Relaxed structures from a DFT study of Os on Co's site at the basal ⟨a⟩ edge dislocation in Co (P63/mmc)

They can include metastable forms and reference structures, such as a clean host or a free molecule. Learned potentials proposed many of the starting structures, and made any amorphous part.

The defect in the perfect supercell (Co255Os, net moment 420.4 μB), relaxed in RPBE with the first 22 atoms held:
256
Lattice="20.1267 0 0 10.0633 16.312 0 0 0 8.7151" pbc="T T T"
Co 8.805 6.117 0.726
Co 11.321 6.117 0.726
Co 18.869 10.195 0.726
Co 21.385 10.195 0.726
Co 10.063 0 1.453
Co 10.063 4.078 1.453
Co 20.127 12.234 1.453
Co 10.063 2.039 2.905
Co 10.063 6.117 2.905
Co 20.127 10.195 2.905
Co 20.126 14.273 2.905
Co 8.805 6.117 5.084
Co 11.321 6.117 5.084
Co 18.869 10.195 5.084
Co 21.385 10.195 5.084
Co 10.063 0 5.81
Co 10.063 4.078 5.81
Co 20.127 12.234 5.81
Co 10.063 2.039 7.263
Co 10.063 6.117 7.263
Co 20.127 10.195 7.263
Co 20.126 14.273 7.263
Co 3.783 2.043 0.727
Co 6.295 2.04 0.726
Co 8.807 2.04 0.727
Co 11.321 2.04 0.726
Co 13.833 2.04 0.726
Co 16.345 2.042 0.726
Co 1.278 2.061 0.719
Co 18.851 2.059 0.718
Co 3.776 6.12 0.726
Co 6.291 6.118 0.727
Co 13.836 6.117 0.727
Co 16.352 6.119 0.726
Co 18.869 6.118 0.727
Co 21.386 6.118 0.727
Co 6.289 10.193 0.726
Co 8.805 10.194 0.727
Co 11.322 10.194 0.727
Co 13.839 10.193 0.726
Co 16.354 10.194 0.727
Co 23.9 10.194 0.727
Co 11.34 14.252 0.717
Co 13.847 14.27 0.726
Co 16.359 14.272 0.726
Co 18.871 14.272 0.727
Co 21.384 14.272 0.726
Co 23.897 14.272 0.726
Co 26.409 14.27 0.726
Co 28.913 14.254 0.72
Os 0.001 0 1.454
Co 2.554 -0.001 1.45
Co 5.046 0 1.452
Co 7.553 0 1.453
Co 12.572 0 1.452
Co 15.08 0 1.452
Co 17.574 0 1.451
Co 2.519 4.084 1.454
Co 5.033 4.08 1.452
Co 7.548 4.079 1.452
Co 12.577 4.079 1.452
Co 15.091 4.08 1.452
Co 17.605 4.084 1.454
Co 20.125 4.077 1.452
Co 5.03 8.156 1.452
Co 7.546 8.155 1.452
Co 10.062 8.155 1.452
Co 12.578 8.155 1.452
Co 15.094 8.156 1.453
Co 17.61 8.156 1.452
Co 20.125 8.156 1.452
Co 22.641 8.156 1.452
Co 7.542 12.227 1.455
Co 10.062 12.234 1.452
Co 12.583 12.227 1.455
Co 15.097 12.232 1.452
Co 17.612 12.233 1.452
Co 22.64 12.233 1.452
Co 25.155 12.232 1.452
Co 2.52 2.039 2.907
Co 5.037 2.04 2.905
Co 7.55 2.039 2.905
Co 12.577 2.039 2.905
Co 15.091 2.04 2.905
Co 17.608 2.038 2.907
Co 20.127 2.059 2.928
Co 5.032 6.117 2.906
Co 7.548 6.117 2.906
Co 12.579 6.117 2.905
Co 15.095 6.117 2.906
Co 17.61 6.118 2.906
Co 20.127 6.119 2.907
Co 22.644 6.119 2.906
Co 7.547 10.194 2.906
Co 10.064 10.194 2.907
Co 12.581 10.193 2.906
Co 15.096 10.195 2.906
Co 17.611 10.195 2.905
Co 22.643 10.195 2.905
Co 25.158 10.195 2.906
Co 10.064 14.254 2.928
Co 12.583 14.274 2.907
Co 15.1 14.272 2.905
Co 17.614 14.273 2.905
Co 22.641 14.273 2.905
Co 25.154 14.272 2.905
Co 27.671 14.273 2.908
Co 3.784 0 3.632
Co 6.294 0 3.631
Co 8.806 0 3.632
Co 11.319 0 3.632
Co 13.83 0 3.631
Co 16.341 -0.001 3.631
Co 3.775 4.077 3.631
Co 6.29 4.078 3.631
Co 8.805 4.078 3.631
Co 11.319 4.078 3.631
Co 13.834 4.078 3.63
Co 16.349 4.077 3.631
Co 18.863 4.084 3.632
Co 21.387 4.084 3.633
Co 6.288 8.155 3.631
Co 8.804 8.155 3.631
Co 11.32 8.155 3.63
Co 13.836 8.155 3.631
Co 16.351 8.157 3.631
Co 18.867 8.157 3.63
Co 21.383 8.157 3.63
Co 23.899 8.157 3.631
Co 8.8 12.227 3.633
Co 11.324 12.227 3.633
Co 13.838 12.235 3.631
Co 16.353 12.233 3.631
Co 18.868 12.233 3.631
Co 21.383 12.233 3.631
Co 23.898 12.234 3.631
Co 26.412 12.234 3.631
Co 1.275 -0.001 3.661
Co 18.851 -0.001 3.66
Co 1.263 2.042 5.091
Co 3.779 2.04 5.085
Co 6.293 2.04 5.084
Co 8.807 2.04 5.084
Co 11.321 2.04 5.084
Co 13.835 2.039 5.083
Co 16.349 2.04 5.084
Co 18.865 2.042 5.091
Co 3.775 6.118 5.084
Co 6.29 6.117 5.084
Co 13.837 6.117 5.084
Co 16.353 6.118 5.084
Co 18.869 6.12 5.086
Co 21.385 6.12 5.086
Co 6.289 10.194 5.084
Co 8.806 10.193 5.086
Co 11.322 10.193 5.087
Co 13.838 10.194 5.084
Co 16.354 10.195 5.084
Co 23.9 10.195 5.084
Co 8.802 14.27 5.091
Co 11.326 14.27 5.091
Co 13.842 14.272 5.085
Co 16.357 14.272 5.084
Co 18.871 14.272 5.084
Co 21.384 14.273 5.084
Co 23.898 14.273 5.084
Co 26.413 14.272 5.085
Co -0.001 0 5.811
Co 2.528 0 5.81
Co 5.038 0 5.809
Co 7.55 0 5.81
Co 12.575 0 5.81
Co 15.087 0 5.809
Co 17.597 0 5.811
Co 2.517 4.081 5.81
Co 5.032 4.079 5.809
Co 7.547 4.078 5.81
Co 12.577 4.078 5.809
Co 15.092 4.079 5.809
Co 17.607 4.081 5.809
Co 20.125 4.079 5.808
Co 5.03 8.156 5.809
Co 7.546 8.155 5.809
Co 10.062 8.154 5.809
Co 12.578 8.155 5.809
Co 15.094 8.156 5.809
Co 17.609 8.157 5.809
Co 20.125 8.157 5.809
Co 22.641 8.157 5.809
Co 7.544 12.231 5.81
Co 10.062 12.233 5.808
Co 12.58 12.23 5.81
Co 15.095 12.233 5.81
Co 17.611 12.233 5.81
Co 22.641 12.233 5.809
Co 25.156 12.233 5.809
Co 2.524 2.042 7.262
Co 5.038 2.041 7.263
Co 7.551 2.04 7.262
Co 12.577 2.04 7.262
Co 15.09 2.041 7.262
Co 17.605 2.042 7.261
Co 20.127 2.041 7.266
Co 5.033 6.118 7.262
Co 7.548 6.117 7.263
Co 12.579 6.117 7.263
Co 15.094 6.117 7.262
Co 17.609 6.12 7.263
Co 20.127 6.119 7.264
Co 22.645 6.12 7.263
Co 7.546 10.192 7.264
Co 10.064 10.193 7.264
Co 12.582 10.191 7.263
Co 15.097 10.194 7.262
Co 17.612 10.195 7.263
Co 22.643 10.195 7.263
Co 25.158 10.194 7.262
Co 10.064 14.271 7.266
Co 12.587 14.27 7.262
Co 15.101 14.271 7.263
Co 17.614 14.272 7.262
Co 22.64 14.272 7.262
Co 25.154 14.271 7.262
Co 27.668 14.27 7.262
Co 1.279 0 7.961
Co 3.785 0 7.987
Co 6.295 0 7.988
Co 8.806 0 7.989
Co 11.319 0 7.989
Co 13.83 0 7.988
Co 16.34 0 7.988
Co 18.847 -0.001 7.962
Co 3.774 4.08 7.989
Co 6.29 4.079 7.989
Co 8.805 4.078 7.989
Co 11.319 4.078 7.988
Co 13.834 4.079 7.988
Co 16.35 4.08 7.989
Co 18.866 4.085 7.984
Co 21.384 4.085 7.984
Co 6.288 8.155 7.989
Co 8.804 8.155 7.988
Co 11.32 8.155 7.988
Co 13.836 8.154 7.988
Co 16.351 8.157 7.989
Co 18.867 8.157 7.988
Co 21.383 8.157 7.988
Co 23.899 8.157 7.988
Co 8.803 12.227 7.985
Co 11.321 12.226 7.984
Co 13.837 12.231 7.989
Co 16.353 12.233 7.988
Co 18.868 12.233 7.989
Co 21.383 12.233 7.988
Co 23.898 12.233 7.988
Co 26.414 12.231 7.989
